Relaxed point defects in Ag2SrGeSe4 (I-4)

Each is one defect in a periodic cell, named by the atoms that it adds and removes. Nearby atoms may have rearranged, and its site needn't be the most stable one. Unless it was free, the lattice is the bulk crystal's, which may come from another functional.

One Se vacancy (Ag12Ge6Se23Sr6, charge +1, atomic moments summing to 0.7 μB), loosely relaxed in r2SCAN:
47
Lattice="3.0351 -9.1052 -6.3276 3.0351 9.1052 -6.3276 9.1052 -3.0351 6.3276" pbc="T T T"
Ge 8.836 0.129 -9.441
Ag 5.835 3.052 -9.119
Ag 6.21 -3.271 -8.788
Se 4.368 -4.941 -7.859
Se 7.716 -1.181 -7.785
Se 4.257 1.324 -7.813
Ag 9.058 -3.069 -6.52
Sr 12.125 0.018 -6.266
Sr 6.359 -6.724 -6.233
Ag 15.05 -3.1 -6.161
Sr 6.17 0.664 -5.398
Se 5.106 3.551 -5.307
Se 7.617 -4.361 -4.72
Se 4.627 -1.829 -4.718
Se 11.059 -2.307 -4.649
Se 4.251 -7.699 -4.366
Se 13.941 -4.698 -4.235
Ge 6.145 -3.051 -3.358
Ag 9.166 -6.039 -3.246
Ag 3.053 -0.224 -3.241
Ge 11.962 3.088 -3.176
Ge 12.451 -3.332 -2.979
Ag 9.951 -0.635 -2.964
Ge 5.045 3.895 -2.9
Se 7.471 -1.397 -2.169
Se 5.091 1.499 -2.196
Se 7.189 4.767 -2.202
Se 7.409 -7.639 -1.944
Se 4.92 -4.437 -1.876
Se 1.057 -1.447 -1.827
Se 10.52 1.67 -1.845
Se 10.92 -4.7 -1.739
Ag 6.634 -5.79 -0.38
Ag 11.66 -0.004 -0.217
Ag 6.423 0.104 -0.218
Sr 2.978 -2.974 -0.125
Sr 9.036 -3.014 -0.065
Ag 12.114 -6.265 0.025
Sr 8.835 3.504 0.068
Se 4.243 -0.796 1.534
Se 7.352 -4.757 1.819
Se 10.662 -1.308 1.826
Se 7.72 1.233 1.762
Se 10.545 -7.301 1.982
Ag 5.793 -2.492 2.949
Ge 9.129 -0.103 3.185
Se 7.753 -1.569 4.481
